Relaxed crystal structures

Al8SbAs7 (F-43m), relaxed in HSE06:
{"group": "F-43m", "cell": {"a": 11.485}, "sites": [["Al", "16e", 0.13, 0.13, 0.13], ["Al", "16e", 0.6246, 0.6246, 0.6246], ["Sb", "4a", 0, 0, 0], ["As", "4b", 0.5, 0.5, 0.5], ["As", "24g", 0.5004, 0.25, 0.25]]}

GaAl4Sb5 (Imm2), relaxed in HSE06:
{"group": "Imm2", "cell": {"a": 4.36, "b": 21.801, "c": 6.165}, "sites": [["Ga", "2a", 0, 0, 0], ["Al", "4d", 0, 0.1998, 0.0006], ["Al", "4d", 0, 0.4002, 0.0001], ["Sb", "2b", 0, 0.5, 0.7487], ["Sb", "4d", 0, 0.0997, 0.7504], ["Sb", "4d", 0, 0.2999, 0.7508]]}

BaIn2Sb4 (Pnma), relaxed in HSE06:
{"group": "Pnma", "cell": {"a": 10.293, "b": 4.545, "c": 19.757}, "sites": [["Ba", "4c", 0.2552, 0.25, 0.0468], ["In", "4c", 0.3562, 0.25, 0.3633], ["In", "4c", 0.3703, 0.25, 0.7294], ["Sb", "4c", 0.016, 0.25, 0.6426], ["Sb", "4c", 0.1086, 0.25, 0.4272], ["Sb", "4c", 0.299, 0.25, 0.2249], ["Sb", "4c", 0.4946, 0.25, 0.5988]]}

KGaSb4 (Pnma), relaxed in HSE06:
{"group": "Pnma", "cell": {"a": 10.545, "b": 4.228, "c": 18.005}, "sites": [["K", "4c", 0.1788, 0.25, 0.0666], ["Ga", "4c", 0.3204, 0.25, 0.8684], ["Sb", "4c", 0.0332, 0.25, 0.5497], ["Sb", "4c", 0.326, 0.25, 0.397], ["Sb", "4c", 0.3943, 0.25, 0.7264], ["Sb", "4c", 0.4268, 0.25, 0.2513]]}

KAlSb4 (Pnma), relaxed in HSE06:
{"group": "Pnma", "cell": {"a": 10.533, "b": 4.233, "c": 18.089}, "sites": [["K", "4c", 0.1752, 0.25, 0.0664], ["Al", "4c", 0.3224, 0.25, 0.8679], ["Sb", "4c", 0.0358, 0.25, 0.549], ["Sb", "4c", 0.3246, 0.25, 0.3978], ["Sb", "4c", 0.3939, 0.25, 0.7254], ["Sb", "4c", 0.4267, 0.25, 0.2526]]}

GaAlSb2 (R3m), relaxed in HSE06:
{"group": "R3m", "cell": {"a": 4.351, "c": 21.32}, "sites": [["Ga", "3a", 0, 0, 0], ["Al", "3a", 0, 0, 0.4998], ["Sb", "3a", 0, 0, 0.1248], ["Sb", "3a", 0, 0, 0.6251]]}

InAlSb2 (P-4m2), relaxed in HSE06:
{"group": "P-4m2", "cell": {"a": 4.489, "c": 6.359}, "sites": [["In", "1a", 0, 0, 0], ["Al", "1c", 0.5, 0.5, 0.5], ["Sb", "2g", 0, 0.5, 0.2666]]}

InAlSb2 (I-42d), relaxed in HSE06:
{"group": "I-42d", "cell": {"a": 6.36, "c": 12.652}, "sites": [["In", "4a", 0, 0, 0], ["Al", "4b", 0, 0, 0.5], ["Sb", "8d", 0.2706, 0.25, 0.125]]}

In5SnSb3Te (P1), relaxed in HSE06:
{"group": "P1", "cell": {"a": 6.58, "b": 8.07, "c": 8.056, "alpha": 80.24, "beta": 65.88, "gamma": 65.92}, "sites": [["In", "1a", 0, 0, 0], ["In", "1a", 0.1773, 0.4058, 0.2016], ["In", "1a", 0.3908, 0.8083, 0.3863], ["In", "1a", 0.5996, 0.1969, 0.5759], ["In", "1a", 0.7972, 0.616, 0.7848], ["Sn", "1a", 0.048, 0.1044, 0.2905], ["Sb", "1a", 0.2473, 0.5056, 0.4907], ["Sb", "1a", 0.4364, 0.9043, 0.6901], ["Sb", "1a", 0.8433, 0.7051, 0.0887], ["Te", "1a", 0.6407, 0.3081, 0.8884]]}

CdAlSbTe (R3m), relaxed in HSE06:
{"group": "R3m", "cell": {"a": 4.462, "c": 22.249}, "sites": [["Cd", "3a", 0, 0, 0], ["Al", "3a", 0, 0, 0.4949], ["Sb", "3a", 0, 0, 0.1254], ["Te", "3a", 0, 0, 0.6142]]}
